Relaxed surfaces of In2S2Se (P61)

Miller indices refer to the conventional cell with roughly a = 7.1 Å, c = 19.1 Å. A slab's termination, or an adsorbate's site, needn't be the most stable one. Unless it was free, the lattice is the bulk crystal's, which may come from another functional.

A (0001) slab (12 In, 12 S and 6 Se atoms), relaxed in r2SCAN with the first 12 atoms held:
30
Lattice="7.0994 0 0 -3.5497 6.1483 0 0 0 31.3771" pbc="T T F"
S 0.849 2.183 11.406
S -1.434 5.758 13.617
In 1.022 6.022 13.571
In 0.983 1.769 14.133
Se 2.482 3.951 14.147
S 5.633 1.827 14.606
S 1.396 1.637 16.818
In 2.395 3.896 16.771
In 6.059 1.735 17.333
Se -2.181 4.125 17.348
S 1.234 5.792 17.806
In -2.177 4.023 19.971
S 2.136 4.444 7.219
Se 5.72 2.183 7.814
In 4.327 4.421 8.21
In 1.155 2.523 8.26
S 2.217 0.297 8.353
In 5.634 2.034 10.5
S 4.178 4.024 10.726
Se 1.126 5.856 10.93
In -1.514 6.112 11.07
S -0.756 1.979 19.95
Se 2.397 0.242 20.393
S 2.484 3.784 20.432
In 1.466 6.093 20.572
In 2.587 3.776 23.026
S -2.05 3.772 23.13
In -1.124 6.028 23.055
S 1.438 6.017 23.159
Se 1.382 1.884 24.222

A (0001) slab (12 In, 12 S and 6 Se atoms), relaxed in r2SCAN with the first 12 atoms held:
30
Lattice="7.0994 0 0 -3.5497 6.1483 0 0 0 31.3771" pbc="T T F"
S 0.849 2.183 11.406
S -1.434 5.758 13.617
In 1.022 6.022 13.571
In 0.983 1.769 14.133
Se 2.482 3.951 14.147
S 5.633 1.827 14.606
S 1.396 1.637 16.818
In 2.395 3.896 16.771
In 6.059 1.735 17.333
Se -2.181 4.125 17.348
S 1.234 5.792 17.806
In -2.177 4.023 19.971
S 2.151 4.397 7.235
Se 5.747 2.194 7.838
In 4.329 4.408 8.24
S 2.208 0.287 8.39
In 1.167 2.539 8.392
In 5.62 2.02 10.512
S 4.169 4.008 10.757
Se 1.136 5.835 10.938
In -1.511 6.096 11.07
S -0.754 1.977 19.945
Se 2.401 0.246 20.385
S 2.478 3.781 20.421
In 1.469 6.093 20.573
In 2.585 3.768 23.016
In -1.12 6.03 23.047
S -2.049 3.772 23.084
S 1.441 6.009 23.157
Se 1.402 1.878 24.237

A (10-10) slab (24 In, 24 S and 12 Se atoms), relaxed in r2SCAN with the first 20 atoms held:
60
Lattice="7.0994 0 0 0 19.2018 0 0 0 24.9921" pbc="T T F"
S 2.154 15.49 11.059
In 2.567 12.805 11.191
S 5.016 13.278 11.249
In 4.59 16.005 11.157
Se 4.918 6.419 11.445
S 4.27 18.69 11.45
In 4.923 9.042 11.548
Se 2.482 3.219 11.619
S 2.7 10.078 11.605
In 2.395 5.842 11.674
In 1.154 15.443 13.318
S 0.849 0.477 13.387
Se 1.068 12.819 13.373
In 5.726 18.643 13.444
S 6.379 9.089 13.543
Se 5.731 16.02 13.547
S 5.633 3.677 13.743
In 0.983 3.204 13.802
In 6.059 6.404 13.835
S 1.396 5.889 13.933
Se 2.259 16.426 6.326
Se 4.873 12.9 6.993
S 4.513 0.765 7.245
S 4.998 5.494 7.309
S 2.653 8.877 7.284
In 4.189 15.223 7.451
S 1.875 3.77 7.599
In 2.518 18.556 7.601
In 2.902 6.557 7.935
In 4.281 3.294 8.005
S 5.598 16.584 8.939
S 1.455 12.306 9.029
In 6.053 12.291 9.211
Se 6.012 9.652 9.268
In 5.598 0.087 9.449
In 1.589 9.595 9.36
Se 1.144 0.12 9.596
In 0.898 2.841 9.603
S 1.24 6.789 9.8
S 5.594 2.664 10.067
S 5.055 12.265 14.925
S 2.31 16.39 15.192
Se 2.406 9.721 15.396
In 2.652 12.442 15.389
In 5.052 9.687 15.543
In 1.961 19.196 15.632
Se 4.637 0.051 15.724
In 4.596 2.69 15.781
S 2.095 2.706 15.963
S 5.051 6.983 16.053
In 6.368 12.895 16.987
In 0.647 16.158 17.057
In 1.032 8.955 17.392
S 1.675 13.371 17.393
In 6.46 5.622 17.541
S 6.136 10.366 17.747
S 5.652 15.095 17.683
S 0.897 18.477 17.708
Se 5.776 3.3 17.999
Se 1.29 6.825 18.666

A (10-11) slab (24 In, 24 S and 12 Se atoms), relaxed in r2SCAN with the first 25 atoms held:
60
Lattice="7.0994 0 0 3.5497 20.1621 0 0 0 26.009" pbc="T T F"
In 2.567 9.781 10.942
S 5.016 10.214 11.142
In 5.573 16.426 11.178
S 1.396 2.358 11.445
Se 8.212 16.377 11.379
In 6.059 2.879 11.509
S 9.253 12.378 11.636
In 4.59 12.839 11.887
S 6.379 5.525 12.049
In 8.122 18.89 12.134
S 5.666 18.854 12.4
Se 8.167 9.129 13.025
S 4.27 15.307 12.984
S 4.784 2.692 13.645
In 8.254 11.644 13.773
Se 2.437 5.464 13.977
In 5.076 5.387 14.169
Se 5.731 12.124 14.167
Se 9.581 18.808 14.282
S 4.983 8.073 14.584
In 2.527 7.948 14.822
In 5.726 14.654 14.869
In 5.945 1.127 15.135
Se 1.369 1.746 15.093
S 7.949 15.658 15.13
Se 5.076 11.133 6.911
Se 9.186 14.257 7.596
S 1.602 4.873 7.682
In 4.27 13.117 8.139
Se 2.048 0.608 8.18
Se 5.794 7.309 8.231
S 8.556 9.585 8.73
In 1.256 6.929 8.885
In 6.026 9.827 8.905
In 2.229 2.982 9.111
In 9.59 16.086 9.245
S 4.461 17.453 9.23
Se 4.846 3.552 9.294
S 5.711 13.917 9.97
In 4.754 5.968 10.196
In 4.62 20.135 10.431
S 5.665 0.265 10.637
S 2.685 7.031 10.925
S 2.295 11.936 15.87
In 1.395 4.262 16.073
In 8.022 18.094 16.336
S 6.214 5.282 16.437
In 6.261 7.893 16.703
S 1.602 8.389 17.041
In 8.947 14.265 17.043
S 5.695 18.797 17.027
Se 4.581 14.554 17.226
S 5.003 0.47 17.328
In 2.743 1.41 17.258
In 7.763 10.928 17.597
In 4.199 17.038 17.551
S 5.645 9.824 18.054
S 2.433 3.597 18.202
S 9.033 16.953 18.315
S 7.926 13.04 18.861

A (11-20) slab (36 In, 36 S and 18 Se atoms), relaxed in r2SCAN with the first 30 atoms held:
90
Lattice="12.2965 0 0 0 19.2018 0 0 0 23.549" pbc="T T F"
S 10.269 12.289 10.72
S 2.183 13.278 10.849
In 10.561 9.605 11.04
In 6.022 15.443 11.022
In 1.769 16.005 10.982
Se 2.197 6.419 11.068
Se 5.975 12.819 11.113
S 5.792 0.477 11.234
In 2.252 9.042 11.154
Se 10.273 0.018 11.368
In 10.171 2.642 11.373
S 6.539 5.889 11.433
S 1.637 18.69 11.396
In 6.115 3.204 11.526
S 10.469 6.878 11.466
In 0.033 12.805 12.023
S 11.906 15.49 12.116
S 7.976 16.479 12.083
S 4.511 9.089 12.153
Se 8.172 9.619 12.181
In 8.274 12.243 12.176
S 0.356 10.078 12.315
Se 0.173 3.219 12.436
In 3.896 18.643 12.395
In 7.884 0.004 12.509
In 0.126 5.842 12.527
Se 3.951 16.02 12.481
In 4.38 6.404 12.567
S 3.965 3.677 12.7
S 8.176 2.689 12.829
S 8.03 13.797 6.819
Se 0.1 12.842 7.036
S 4.262 12.073 7.282
S 8.08 18.506 7.281
Se 3.812 19.123 7.369
S 0.224 5.458 7.554
Se 8.393 6.395 7.595
S 4.603 7.248 7.595
In 7.889 16.095 7.631
S 11.954 0.644 7.687
In 8.524 8.85 8.12
In 4.639 9.643 8.108
In 12.014 15.049 8.068
In 4.11 2.176 8.32
In -0.001 3.152 8.306
In 6.242 13.189 8.359
S 1.712 16.404 8.535
S 10.874 9.015 8.624
In 2.082 12.287 8.565
S 5.575 15.71 8.65
Se 2.045 9.656 8.671
Se 6.295 3.352 8.819
S 6.906 10.399 8.836
In 9.982 18.695 8.773
In 1.739 19.125 8.916
In 6.137 6.023 8.988
In 10.715 6.207 9.022
S 9.974 3.585 9.178
Se 10.061 16.067 9.263
S 2.084 2.61 9.597
S 4.064 12.211 13.952
Se 8.384 6.466 14.286
S 8.471 13.186 14.371
In 7.729 15.808 14.527
In 4.409 9.524 14.633
In 0.012 15.624 14.561
S 11.539 0.798 14.713
Se 12.15 12.952 14.73
In 8.463 9.094 14.776
Se 4.103 0.055 14.878
S 0.574 6.109 14.899
S 7.57 18.616 14.925
In 4.066 2.686 14.984
S 4.436 6.803 15.014
In 12.203 3.588 15.19
In 2.038 11.777 15.229
In 6.149 12.753 15.243
In 1.51 0.042 15.441
In 9.92 18.451 15.429
In 6.431 5.448 15.481
In 10.556 6.494 15.918
S 6.491 10.245 15.862
S 5.924 15.059 15.995
Se 10.052 15.996 15.954
S 1.545 16.849 15.954
Se 2.336 9.522 16.18
S 1.886 2.472 16.267
S 10.365 8.905 16.268
Se 6.048 3.241 16.513
S 10.415 4.196 16.73
